Relaxed structures from a DFT study of these cases:
- a 2-atom Ta cluster on θ-TaN(0001), with a full layer of NH in the places of the next N
- a single Ta adatom on θ-TaN(0001), with a full layer of NH in the places of the next N
- a 3-atom Ta cluster on θ-TaN(0001), with a full layer of NH in the places of the next N

They can include metastable forms and reference structures, such as a clean host or a free molecule. Learned potentials proposed many of the starting structures, and made any amorphous part.

A slab (H12N48Ta49), relaxed in PBEsol with the first 36 atoms held:
109
Lattice="10.1499 0 0 -5.0749 8.79 0 0 0 29.4" pbc="T T F"
Ta 0 0 2
Ta 5.075 0 2
Ta 2.537 1.465 2
Ta 7.612 1.465 2
Ta 0 2.93 2
Ta 5.075 2.93 2
Ta -2.538 4.395 2
Ta 2.537 4.395 2
Ta 0 5.86 2
Ta 5.075 5.86 2
Ta -2.538 7.325 2
Ta 2.537 7.325 2
N 3.383 0 3.44
N 8.458 0 3.44
N 0.846 1.465 3.44
N 5.921 1.465 3.44
N -1.692 2.93 3.44
N 3.383 2.93 3.44
N 0.846 4.395 3.44
N 5.921 4.395 3.44
N -1.692 5.86 3.44
N 3.383 5.86 3.44
N -4.229 7.325 3.44
N 0.846 7.325 3.44
Ta 0 0 4.88
Ta 5.075 0 4.88
Ta 2.537 1.465 4.88
Ta 7.612 1.465 4.88
Ta 0 2.93 4.88
Ta 5.075 2.93 4.88
Ta -2.538 4.395 4.88
Ta 2.537 4.395 4.88
Ta 0 5.86 4.88
Ta 5.075 5.86 4.88
Ta -2.538 7.325 4.88
Ta 2.537 7.325 4.88
N 3.384 0.001 6.31
N 8.459 -0.001 6.31
N 0.846 1.465 6.31
N 5.922 1.462 6.309
N 3.384 2.929 6.306
N 8.457 2.929 6.309
N 0.841 4.395 6.306
N 5.92 4.395 6.307
N -1.693 5.862 6.309
N 3.384 5.862 6.306
N -4.228 7.328 6.31
N 0.846 7.325 6.31
Ta 2.534 4.395 7.742
Ta 0 0.001 7.763
Ta 2.538 1.465 7.761
Ta 7.613 1.463 7.761
Ta -0.002 2.927 7.757
Ta 5.076 2.928 7.754
Ta 7.61 4.395 7.758
Ta -0.001 5.863 7.757
Ta 5.076 5.862 7.754
Ta -2.536 7.327 7.761
Ta 2.538 7.325 7.761
Ta 0 8.789 7.763
N 3.39 2.939 9.141
N 0.844 4.395 9.146
N 3.39 5.851 9.141
N 3.38 0.005 9.167
N 0.854 1.464 9.164
N 5.916 1.473 9.166
N -1.694 2.936 9.161
N 5.911 4.395 9.155
N -1.694 5.855 9.161
N 0.854 7.326 9.164
N 5.916 7.318 9.167
N 3.38 8.785 9.168
Ta 0 0 10.624
Ta 5.075 0 10.624
Ta 2.555 1.492 10.638
Ta 7.611 1.465 10.62
Ta 0 2.931 10.613
Ta 5.08 2.917 10.614
Ta 2.514 4.395 10.571
Ta 7.606 4.395 10.611
Ta 0 5.859 10.613
Ta 5.08 5.873 10.614
Ta -2.538 7.325 10.62
Ta 2.555 7.298 10.638
N 3.385 -0.001 11.849
N 8.46 0 11.849
N 0.839 1.468 11.846
N 8.455 2.932 11.844
N 0.817 4.395 11.83
N -1.695 5.858 11.844
N 0.839 7.322 11.846
N 5.933 1.451 11.851
N 3.349 2.936 11.93
N 5.897 4.395 11.934
N 3.349 5.853 11.93
N -4.217 7.339 11.852
H 0.926 4.395 12.847
H 6.411 4.395 12.835
H 3.374 0.024 12.869
H 0.872 1.498 12.865
H 5.915 1.473 12.872
H -1.665 2.925 12.864
H -1.664 5.864 12.864
H 0.872 7.292 12.865
H 5.915 7.316 12.873
H 3.374 8.765 12.869
Ta 4.025 4.394 12.992
H 2.863 4.396 14.403
H 5.236 4.389 14.41

A slab (H12N48Ta49, net moment 3.9 μB), relaxed in r2SCAN+rVV10 with the first 36 atoms held:
109
Lattice="10.1499 0 0 -5.0749 8.79 0 0 0 29.4" pbc="T T F"
Ta 0 0 2
Ta 5.075 0 2
Ta 2.537 1.465 2
Ta 7.612 1.465 2
Ta 0 2.93 2
Ta 5.075 2.93 2
Ta -2.538 4.395 2
Ta 2.537 4.395 2
Ta 0 5.86 2
Ta 5.075 5.86 2
Ta -2.538 7.325 2
Ta 2.537 7.325 2
N 3.383 0 3.44
N 8.458 0 3.44
N 0.846 1.465 3.44
N 5.921 1.465 3.44
N -1.692 2.93 3.44
N 3.383 2.93 3.44
N 0.846 4.395 3.44
N 5.921 4.395 3.44
N -1.692 5.86 3.44
N 3.383 5.86 3.44
N -4.229 7.325 3.44
N 0.846 7.325 3.44
Ta 0 0 4.88
Ta 5.075 0 4.88
Ta 2.537 1.465 4.88
Ta 7.612 1.465 4.88
Ta 0 2.93 4.88
Ta 5.075 2.93 4.88
Ta -2.538 4.395 4.88
Ta 2.537 4.395 4.88
Ta 0 5.86 4.88
Ta 5.075 5.86 4.88
Ta -2.538 7.325 4.88
Ta 2.537 7.325 4.88
N 3.384 0.001 6.318
N 0.846 1.464 6.316
N 5.922 1.462 6.316
N 3.384 2.928 6.312
N 8.457 2.928 6.315
N 0.841 4.395 6.312
N 5.92 4.395 6.313
N -1.693 5.862 6.315
N 3.384 5.862 6.312
N -4.228 7.328 6.316
N 0.846 7.326 6.316
N 3.384 8.789 6.318
Ta 10.148 0.001 7.775
Ta 2.538 1.466 7.773
Ta 7.613 1.465 7.773
Ta 0 2.927 7.768
Ta 5.077 2.928 7.765
Ta 2.534 4.395 7.753
Ta 7.61 4.395 7.768
Ta 0 5.863 7.768
Ta 5.077 5.861 7.765
Ta -2.537 7.325 7.773
Ta 2.538 7.324 7.773
Ta -0.002 8.789 7.775
N 3.385 0.005 9.186
N 0.851 1.467 9.184
N 5.915 1.473 9.186
N 3.39 2.938 9.157
N 8.455 2.933 9.177
N 0.842 4.395 9.164
N 5.913 4.395 9.17
N -1.695 5.857 9.177
N 3.39 5.853 9.157
N 0.851 7.322 9.184
N 5.914 7.317 9.185
N 3.386 8.784 9.186
Ta 7.619 1.481 10.648
Ta -0.001 2.937 10.638
Ta 5.084 2.919 10.639
Ta 2.517 4.395 10.596
Ta 7.611 4.395 10.631
Ta -0.001 5.853 10.638
Ta 5.084 5.871 10.639
Ta -2.531 7.309 10.647
Ta 10.131 0.002 10.651
Ta 2.562 1.513 10.665
Ta 2.562 7.277 10.666
Ta -0.02 8.788 10.652
N 3.365 0.003 11.871
N 5.936 1.438 11.876
N 0.846 1.454 11.869
N 8.455 2.932 11.873
N 0.82 4.395 11.858
N -1.695 5.857 11.873
N 0.846 7.335 11.87
N -4.214 7.351 11.876
N 3.366 8.787 11.872
N 3.356 2.939 11.963
N 5.884 4.395 11.98
N 3.356 5.852 11.963
H 6.471 4.394 12.817
H 3.356 0.03 12.883
H 5.934 1.44 12.889
H 0.886 1.466 12.881
H -1.67 2.903 12.884
H 0.906 4.396 12.867
H -1.67 5.887 12.884
H -4.217 7.349 12.889
H 0.887 7.323 12.881
H 3.36 8.759 12.883
Ta 4.009 4.395 13.04
H 2.821 4.397 14.42
H 5.191 4.386 14.466

A slab (H12N48Ta49), relaxed in RPBE with the first 36 atoms held:
109
Lattice="10.1499 0 0 -5.0749 8.79 0 0 0 29.4" pbc="T T F"
Ta 0 0 2
Ta 5.075 0 2
Ta 2.537 1.465 2
Ta 7.612 1.465 2
Ta 0 2.93 2
Ta 5.075 2.93 2
Ta -2.538 4.395 2
Ta 2.537 4.395 2
Ta 0 5.86 2
Ta 5.075 5.86 2
Ta -2.538 7.325 2
Ta 2.537 7.325 2
N 3.383 0 3.44
N 8.458 0 3.44
N 0.846 1.465 3.44
N 5.921 1.465 3.44
N -1.692 2.93 3.44
N 3.383 2.93 3.44
N 0.846 4.395 3.44
N 5.921 4.395 3.44
N -1.692 5.86 3.44
N 3.383 5.86 3.44
N -4.229 7.325 3.44
N 0.846 7.325 3.44
Ta 0 0 4.88
Ta 5.075 0 4.88
Ta 2.537 1.465 4.88
Ta 7.612 1.465 4.88
Ta 0 2.93 4.88
Ta 5.075 2.93 4.88
Ta -2.538 4.395 4.88
Ta 2.537 4.395 4.88
Ta 0 5.86 4.88
Ta 5.075 5.86 4.88
Ta -2.538 7.325 4.88
Ta 2.537 7.325 4.88
N 3.384 0.001 6.337
N 8.459 -0.001 6.337
N 0.846 1.464 6.337
N 5.922 1.463 6.337
N 3.384 2.929 6.333
N 8.457 2.929 6.336
N 0.842 4.395 6.334
N 5.92 4.395 6.335
N -1.693 5.862 6.336
N 3.384 5.861 6.333
N -4.228 7.327 6.337
N 0.846 7.326 6.337
Ta 0 0.001 7.819
Ta 5.075 -0.001 7.819
Ta 2.538 1.464 7.817
Ta 7.613 1.464 7.817
Ta 0 2.927 7.812
Ta 5.076 2.928 7.811
Ta 2.535 4.395 7.799
Ta 7.611 4.395 7.813
Ta 0 5.863 7.812
Ta 5.076 5.862 7.811
Ta -2.537 7.326 7.817
Ta 2.538 7.326 7.817
N 0.854 1.464 9.247
N -1.694 2.935 9.243
N 3.391 2.938 9.225
N 0.845 4.395 9.229
N 5.912 4.395 9.237
N -1.694 5.855 9.243
N 3.391 5.852 9.225
N 0.854 7.326 9.247
N 3.379 0.005 9.251
N 5.916 1.474 9.25
N 5.916 7.316 9.25
N 3.379 8.785 9.251
Ta 0.001 -0.001 10.736
Ta 5.076 0.001 10.736
Ta 7.612 1.465 10.733
Ta 0.001 2.931 10.724
Ta 5.08 2.92 10.73
Ta 2.519 4.395 10.685
Ta 7.606 4.395 10.718
Ta 0.001 5.859 10.724
Ta 5.08 5.87 10.73
Ta -2.538 7.325 10.733
Ta 2.556 1.491 10.751
Ta 2.556 7.299 10.751
N 3.385 -0.001 11.988
N 8.46 0.001 11.988
N 5.934 1.45 11.99
N 0.838 1.468 11.984
N 8.455 2.933 11.981
N 0.815 4.395 11.966
N -1.695 5.857 11.981
N -4.216 7.34 11.99
N 0.838 7.322 11.984
N 3.348 2.936 12.082
N 5.887 4.395 12.09
N 3.348 5.854 12.082
H 3.374 0.019 13.005
H 0.866 1.494 13.001
H 5.921 1.465 13.008
H -1.662 2.925 12.998
H 0.887 4.395 12.981
H 6.445 4.396 12.953
H -1.662 5.865 12.998
H -4.229 7.325 13.008
H 0.866 7.296 13.001
H 3.374 8.771 13.005
Ta 3.993 4.395 13.181
H 2.814 4.397 14.588
H 5.216 4.393 14.597

A slab (H12N48Ta50), relaxed in PBEsol with the first 36 atoms held:
110
Lattice="10.1499 0 0 -5.0749 8.79 0 0 0 29.4" pbc="T T F"
Ta 0 0 2
Ta 5.075 0 2
Ta 2.537 1.465 2
Ta 7.612 1.465 2
Ta 0 2.93 2
Ta 5.075 2.93 2
Ta -2.538 4.395 2
Ta 2.537 4.395 2
Ta 0 5.86 2
Ta 5.075 5.86 2
Ta -2.538 7.325 2
Ta 2.537 7.325 2
N 3.383 0 3.44
N 8.458 0 3.44
N 0.846 1.465 3.44
N 5.921 1.465 3.44
N -1.692 2.93 3.44
N 3.383 2.93 3.44
N 0.846 4.395 3.44
N 5.921 4.395 3.44
N -1.692 5.86 3.44
N 3.383 5.86 3.44
N -4.229 7.325 3.44
N 0.846 7.325 3.44
Ta 0 0 4.88
Ta 5.075 0 4.88
Ta 2.537 1.465 4.88
Ta 7.612 1.465 4.88
Ta 0 2.93 4.88
Ta 5.075 2.93 4.88
Ta -2.538 4.395 4.88
Ta 2.537 4.395 4.88
Ta 0 5.86 4.88
Ta 5.075 5.86 4.88
Ta -2.538 7.325 4.88
Ta 2.537 7.325 4.88
N 3.383 0.001 6.311
N 8.458 0 6.312
N 0.846 1.465 6.312
N 5.921 1.463 6.311
N 3.383 2.928 6.31
N 8.457 2.929 6.311
N 0.844 4.395 6.31
N 5.921 4.396 6.31
N -1.692 5.861 6.31
N 3.383 5.861 6.309
N -4.229 7.328 6.311
N 0.846 7.324 6.311
Ta 5.076 2.929 7.748
Ta -0.002 0.003 7.761
Ta 2.538 1.464 7.76
Ta 7.611 1.464 7.762
Ta 0 2.929 7.76
Ta 2.538 4.394 7.751
Ta 7.611 4.394 7.755
Ta -0.001 5.86 7.757
Ta 5.075 5.862 7.752
Ta -2.537 7.327 7.756
Ta 2.539 7.325 7.761
Ta -0.001 8.787 7.756
N 3.393 2.93 9.15
N 3.38 0.002 9.163
N 8.454 0.007 9.174
N 0.857 1.464 9.176
N 5.908 1.467 9.157
N -1.694 2.932 9.173
N 0.856 4.4 9.165
N 5.915 4.394 9.153
N -1.698 5.854 9.167
N 3.389 5.85 9.151
N 0.848 7.33 9.171
N 5.922 7.32 9.169
Ta 10.146 0.003 10.627
Ta 2.519 1.468 10.637
Ta 7.597 1.466 10.643
Ta 0.003 2.934 10.621
Ta 5.09 2.932 10.593
Ta -2.526 4.393 10.612
Ta 2.527 4.393 10.612
Ta 0 5.862 10.618
Ta 5.089 5.881 10.612
Ta -2.541 7.316 10.616
Ta 2.544 7.317 10.637
Ta 0.007 8.76 10.619
N 0.833 4.398 11.849
N 8.463 0.003 11.857
N 0.829 1.469 11.863
N -1.689 2.937 11.859
N -1.69 5.857 11.86
N 3.362 5.914 11.932
N -4.222 7.347 11.861
N 0.85 7.304 11.855
N 3.393 0.008 11.999
N 5.954 1.464 11.959
N 3.355 2.949 11.965
N 5.893 4.415 12.002
H 6.726 4.348 12.638
H -2.085 8.118 12.681
H 0.814 1.472 12.884
H -1.65 2.878 12.877
H 0.84 4.416 12.87
H -1.616 5.84 12.879
H 0.882 7.326 12.875
H 5.855 7.331 12.88
H 3.36 8.768 12.876
Ta 4.38 1.485 12.992
Ta 4.158 4.512 12.982
H 4.546 2.968 14.228
H 4.479 0.529 14.553
H 4.003 5.267 14.634

A slab (H12N48Ta50, net moment 3.9 μB), relaxed in r2SCAN+rVV10 with the first 36 atoms held:
110
Lattice="10.1499 0 0 -5.0749 8.79 0 0 0 29.4" pbc="T T F"
Ta 0 0 2
Ta 5.075 0 2
Ta 2.537 1.465 2
Ta 7.612 1.465 2
Ta 0 2.93 2
Ta 5.075 2.93 2
Ta -2.538 4.395 2
Ta 2.537 4.395 2
Ta 0 5.86 2
Ta 5.075 5.86 2
Ta -2.538 7.325 2
Ta 2.537 7.325 2
N 3.383 0 3.44
N 8.458 0 3.44
N 0.846 1.465 3.44
N 5.921 1.465 3.44
N -1.692 2.93 3.44
N 3.383 2.93 3.44
N 0.846 4.395 3.44
N 5.921 4.395 3.44
N -1.692 5.86 3.44
N 3.383 5.86 3.44
N -4.229 7.325 3.44
N 0.846 7.325 3.44
Ta 0 0 4.88
Ta 5.075 0 4.88
Ta 2.537 1.465 4.88
Ta 7.612 1.465 4.88
Ta 0 2.93 4.88
Ta 5.075 2.93 4.88
Ta -2.538 4.395 4.88
Ta 2.537 4.395 4.88
Ta 0 5.86 4.88
Ta 5.075 5.86 4.88
Ta -2.538 7.325 4.88
Ta 2.537 7.325 4.88
N 3.383 0.001 6.317
N 8.458 0 6.318
N 0.846 1.465 6.319
N 5.921 1.464 6.317
N 3.383 2.928 6.316
N 8.457 2.929 6.317
N 0.844 4.395 6.316
N 5.921 4.396 6.316
N -1.692 5.861 6.317
N 3.384 5.86 6.315
N -4.229 7.328 6.317
N 0.846 7.324 6.318
Ta -0.003 0.003 7.773
Ta 2.538 1.464 7.772
Ta 7.611 1.464 7.774
Ta 0 2.93 7.772
Ta 5.076 2.93 7.76
Ta 2.538 4.395 7.763
Ta 7.612 4.395 7.767
Ta 0 5.86 7.768
Ta 5.075 5.862 7.763
Ta -2.537 7.327 7.767
Ta 2.539 7.326 7.773
Ta -0.001 8.788 7.768
N 3.381 0.004 9.181
N 8.453 0.006 9.19
N 0.857 1.465 9.193
N 5.907 1.467 9.176
N 3.394 2.929 9.17
N 8.454 2.932 9.189
N 0.856 4.399 9.181
N 5.915 4.394 9.171
N 3.389 5.849 9.168
N -1.699 5.855 9.184
N -4.228 7.321 9.185
N 0.848 7.329 9.188
Ta 0.001 2.933 10.646
Ta 5.094 2.933 10.617
Ta -2.526 4.393 10.637
Ta 2.524 4.389 10.633
Ta -0.001 5.861 10.643
Ta 5.091 5.885 10.633
Ta -2.541 7.317 10.639
Ta 0.008 8.756 10.642
Ta 10.146 0.004 10.652
Ta 2.516 1.47 10.66
Ta 7.597 1.465 10.668
Ta 2.545 7.316 10.66
N 8.462 0.001 11.884
N 0.828 1.47 11.892
N -1.692 2.937 11.886
N 0.833 4.397 11.877
N -1.692 5.858 11.887
N -4.221 7.348 11.887
N 0.851 7.301 11.882
N 3.393 0.015 12.044
N 5.949 1.464 12
N 3.364 2.95 12.019
N 3.36 5.909 11.966
N 5.881 4.422 12.052
H 6.692 4.366 12.693
H -2.083 8.145 12.725
H 0.808 1.471 12.903
H -1.656 2.882 12.896
H 0.832 4.414 12.89
H -1.618 5.844 12.897
H 0.887 7.311 12.893
H 5.864 7.341 12.898
H 3.359 8.767 12.895
Ta 4.389 1.479 13.034
Ta 4.143 4.527 13.024
H 4.556 2.964 14.262
H 4.481 0.524 14.59
H 3.95 5.27 14.668

A slab (H12N48Ta50), relaxed in RPBE with the first 36 atoms held:
110
Lattice="10.1499 0 0 -5.0749 8.79 0 0 0 29.4" pbc="T T F"
Ta 0 0 2
Ta 5.075 0 2
Ta 2.537 1.465 2
Ta 7.612 1.465 2
Ta 0 2.93 2
Ta 5.075 2.93 2
Ta -2.538 4.395 2
Ta 2.537 4.395 2
Ta 0 5.86 2
Ta 5.075 5.86 2
Ta -2.538 7.325 2
Ta 2.537 7.325 2
N 3.383 0 3.44
N 8.458 0 3.44
N 0.846 1.465 3.44
N 5.921 1.465 3.44
N -1.692 2.93 3.44
N 3.383 2.93 3.44
N 0.846 4.395 3.44
N 5.921 4.395 3.44
N -1.692 5.86 3.44
N 3.383 5.86 3.44
N -4.229 7.325 3.44
N 0.846 7.325 3.44
Ta 0 0 4.88
Ta 5.075 0 4.88
Ta 2.537 1.465 4.88
Ta 7.612 1.465 4.88
Ta 0 2.93 4.88
Ta 5.075 2.93 4.88
Ta -2.538 4.395 4.88
Ta 2.537 4.395 4.88
Ta 0 5.86 4.88
Ta 5.075 5.86 4.88
Ta -2.538 7.325 4.88
Ta 2.537 7.325 4.88
N 3.383 0.001 6.338
N 8.458 0 6.339
N 0.846 1.465 6.339
N 5.921 1.464 6.338
N 3.383 2.928 6.338
N 8.458 2.929 6.338
N 0.845 4.395 6.337
N 5.921 4.395 6.337
N -1.692 5.861 6.337
N 3.383 5.86 6.336
N -4.229 7.327 6.338
N 0.846 7.324 6.338
Ta -0.002 0.003 7.816
Ta 2.538 1.464 7.816
Ta 7.611 1.464 7.818
Ta 0 2.929 7.815
Ta 5.075 2.929 7.805
Ta 2.538 4.395 7.807
Ta 7.611 4.394 7.81
Ta 0 5.86 7.811
Ta 5.075 5.862 7.807
Ta -2.537 7.327 7.81
Ta 2.539 7.326 7.816
Ta -0.001 8.789 7.812
N 3.381 0.003 9.244
N 5.906 1.468 9.242
N 3.394 2.929 9.234
N 0.857 4.399 9.247
N 5.914 4.393 9.235
N 3.389 5.849 9.233
N -1.699 5.855 9.248
N 8.453 0.007 9.254
N 0.858 1.465 9.258
N 8.455 2.932 9.254
N 0.847 7.331 9.253
N 5.922 7.319 9.251
Ta 10.147 0.003 10.736
Ta 0.003 2.933 10.73
Ta 5.09 2.932 10.711
Ta -2.527 4.393 10.721
Ta 2.529 4.389 10.723
Ta 0 5.862 10.727
Ta 5.09 5.881 10.723
Ta -2.541 7.316 10.723
Ta 2.544 7.318 10.744
Ta 0.005 8.76 10.731
Ta 2.52 1.468 10.752
Ta 7.596 1.467 10.754
N 8.463 0.004 11.991
N 0.828 1.47 11.999
N -1.689 2.938 11.993
N 0.832 4.397 11.985
N -1.691 5.857 11.993
N -4.221 7.347 11.995
N 0.85 7.303 11.989
N 5.959 1.464 12.116
N 3.357 2.948 12.137
N 3.355 5.921 12.079
N 3.393 0.011 12.164
N 5.884 4.422 12.174
H 6.712 4.368 12.799
H -2.095 8.128 12.832
H 0.805 1.471 13.017
H -1.65 2.884 13.009
H 0.825 4.413 13.002
H -1.618 5.841 13.009
H 0.888 7.309 13.005
H 5.867 7.342 13.011
H 3.361 8.771 13.007
Ta 4.395 1.476 13.173
Ta 4.137 4.534 13.159
H 4.533 2.968 14.423
H 4.493 0.522 14.748
H 3.915 5.289 14.812

A slab (H12N48Ta51, net moment 0.8 μB), relaxed in PBEsol with the first 36 atoms held:
111
Lattice="10.1499 0 0 -5.0749 8.79 0 0 0 29.4" pbc="T T F"
Ta 0 0 2
Ta 5.075 0 2
Ta 2.537 1.465 2
Ta 7.612 1.465 2
Ta 0 2.93 2
Ta 5.075 2.93 2
Ta -2.538 4.395 2
Ta 2.537 4.395 2
Ta 0 5.86 2
Ta 5.075 5.86 2
Ta -2.538 7.325 2
Ta 2.537 7.325 2
N 3.383 0 3.44
N 8.458 0 3.44
N 0.846 1.465 3.44
N 5.921 1.465 3.44
N -1.692 2.93 3.44
N 3.383 2.93 3.44
N 0.846 4.395 3.44
N 5.921 4.395 3.44
N -1.692 5.86 3.44
N 3.383 5.86 3.44
N -4.229 7.325 3.44
N 0.846 7.325 3.44
Ta 0 0 4.88
Ta 5.075 0 4.88
Ta 2.537 1.465 4.88
Ta 7.612 1.465 4.88
Ta 0 2.93 4.88
Ta 5.075 2.93 4.88
Ta -2.538 4.395 4.88
Ta 2.537 4.395 4.88
Ta 0 5.86 4.88
Ta 5.075 5.86 4.88
Ta -2.538 7.325 4.88
Ta 2.537 7.325 4.88
N 3.384 0 6.315
N 8.457 0.001 6.316
N 0.847 1.464 6.316
N 5.922 1.463 6.315
N -1.692 2.929 6.315
N 3.382 2.929 6.314
N 0.844 4.396 6.313
N 5.922 4.395 6.314
N -1.692 5.859 6.316
N 3.382 5.862 6.312
N -4.229 7.327 6.313
N 0.845 7.326 6.316
Ta 5.076 2.929 7.743
Ta 2.537 4.396 7.749
Ta 5.074 5.861 7.749
Ta -0.001 0.002 7.757
Ta 5.073 0.001 7.758
Ta 2.539 1.463 7.758
Ta 7.613 1.467 7.759
Ta -0.001 2.931 7.757
Ta -2.537 4.393 7.758
Ta -0.001 5.861 7.757
Ta -2.538 7.326 7.757
Ta 2.537 7.326 7.761
N 3.381 0 9.175
N 8.454 0.01 9.18
N 0.858 1.467 9.179
N 5.918 1.469 9.153
N -1.691 2.932 9.175
N 3.39 2.931 9.151
N 0.854 4.394 9.17
N 5.917 4.389 9.151
N -1.7 5.851 9.179
N 3.387 5.852 9.157
N 0.839 7.333 9.18
N 5.918 7.318 9.17
Ta -0.001 0.003 10.624
Ta 2.519 1.465 10.637
Ta 7.629 1.456 10.638
Ta 0.016 2.928 10.612
Ta 5.072 2.936 10.574
Ta -2.528 4.411 10.637
Ta 2.525 4.388 10.612
Ta -0.003 5.862 10.624
Ta 5.087 5.867 10.612
Ta -2.544 7.31 10.613
Ta 2.542 7.317 10.633
Ta -0.001 8.771 10.638
N 5.949 1.416 11.936
N 0.828 1.464 11.866
N 0.828 4.4 11.855
N -1.682 5.875 11.866
N 3.352 5.913 11.915
N -4.225 7.343 11.855
N 0.852 7.311 11.863
N 3.393 8.778 11.863
N -1.685 2.933 11.975
N 3.327 2.965 12
N 5.919 4.461 12
N -1.698 8.786 11.975
H -0.951 2.948 12.71
H -2.079 8.157 12.709
H 0.847 1.437 12.887
H 0.867 4.434 12.876
H -1.669 5.844 12.887
H 0.891 7.294 12.883
H 5.876 7.325 12.876
H 3.388 8.735 12.883
Ta 4.149 4.534 12.99
Ta 4.275 1.521 13.069
Ta 6.695 2.917 13.068
H 5.084 2.915 14.214
H 3.723 0.688 14.595
H 7.694 2.98 14.595
H 3.784 5.171 14.653

A slab (H12N48Ta51, net moment 5.5 μB), relaxed in r2SCAN+rVV10 with the first 36 atoms held:
111
Lattice="10.1499 0 0 -5.0749 8.79 0 0 0 29.4" pbc="T T F"
Ta 0 0 2
Ta 5.075 0 2
Ta 2.537 1.465 2
Ta 7.612 1.465 2
Ta 0 2.93 2
Ta 5.075 2.93 2
Ta -2.538 4.395 2
Ta 2.537 4.395 2
Ta 0 5.86 2
Ta 5.075 5.86 2
Ta -2.538 7.325 2
Ta 2.537 7.325 2
N 3.383 0 3.44
N 8.458 0 3.44
N 0.846 1.465 3.44
N 5.921 1.465 3.44
N -1.692 2.93 3.44
N 3.383 2.93 3.44
N 0.846 4.395 3.44
N 5.921 4.395 3.44
N -1.692 5.86 3.44
N 3.383 5.86 3.44
N -4.229 7.325 3.44
N 0.846 7.325 3.44
Ta 0 0 4.88
Ta 5.075 0 4.88
Ta 2.537 1.465 4.88
Ta 7.612 1.465 4.88
Ta 0 2.93 4.88
Ta 5.075 2.93 4.88
Ta -2.538 4.395 4.88
Ta 2.537 4.395 4.88
Ta 0 5.86 4.88
Ta 5.075 5.86 4.88
Ta -2.538 7.325 4.88
Ta 2.537 7.325 4.88
N 3.384 0 6.321
N 8.457 0.001 6.322
N 0.846 1.465 6.322
N 5.921 1.463 6.321
N -1.692 2.929 6.321
N 3.382 2.929 6.32
N 0.844 4.396 6.32
N 5.922 4.395 6.32
N -1.692 5.859 6.322
N 3.382 5.861 6.319
N -4.229 7.327 6.32
N 0.845 7.326 6.322
Ta -0.001 0.002 7.769
Ta 5.073 0 7.769
Ta 2.539 1.464 7.769
Ta 7.612 1.466 7.769
Ta -0.002 2.931 7.769
Ta 5.075 2.928 7.754
Ta -2.537 4.393 7.769
Ta 2.538 4.396 7.761
Ta -0.001 5.861 7.769
Ta 5.074 5.86 7.761
Ta -2.538 7.327 7.769
Ta 2.537 7.325 7.773
N 3.383 0.004 9.194
N 8.453 0.009 9.198
N 0.857 1.469 9.198
N 5.918 1.468 9.173
N 3.389 2.93 9.172
N 8.455 2.932 9.193
N 0.852 4.394 9.191
N 5.918 4.39 9.172
N 3.389 5.849 9.176
N -1.701 5.852 9.198
N 0.84 7.333 9.198
N 5.918 7.319 9.191
Ta 0.01 2.93 10.636
Ta 5.072 2.935 10.598
Ta 2.522 4.384 10.635
Ta 5.092 5.868 10.635
Ta -2.543 7.316 10.637
Ta -0.002 0.004 10.651
Ta 2.514 1.467 10.659
Ta 7.627 1.452 10.659
Ta -2.529 4.416 10.66
Ta -0.003 5.863 10.651
Ta 2.543 7.314 10.656
Ta 0.004 8.77 10.659
N 0.826 1.467 11.894
N 0.827 4.398 11.883
N -1.684 5.878 11.894
N 3.353 5.912 11.949
N -4.223 7.343 11.883
N 0.854 7.311 11.89
N 3.391 8.776 11.89
N 3.388 0.013 12.019
N 5.947 1.419 11.975
N 8.445 2.932 12.02
N 3.333 2.963 12.06
N 5.917 4.454 12.059
H -0.983 2.946 12.749
H -2.061 8.189 12.752
H 0.84 1.443 12.907
H 0.857 4.43 12.896
H -1.67 5.854 12.907
H 0.897 7.293 12.902
H 5.884 7.332 12.896
H 3.386 8.73 12.902
Ta 4.138 4.552 13.032
Ta 4.286 1.527 13.132
Ta 6.683 2.911 13.133
H 5.023 3.019 14.257
H 3.732 0.693 14.649
H 7.679 2.975 14.651
H 3.759 5.205 14.678
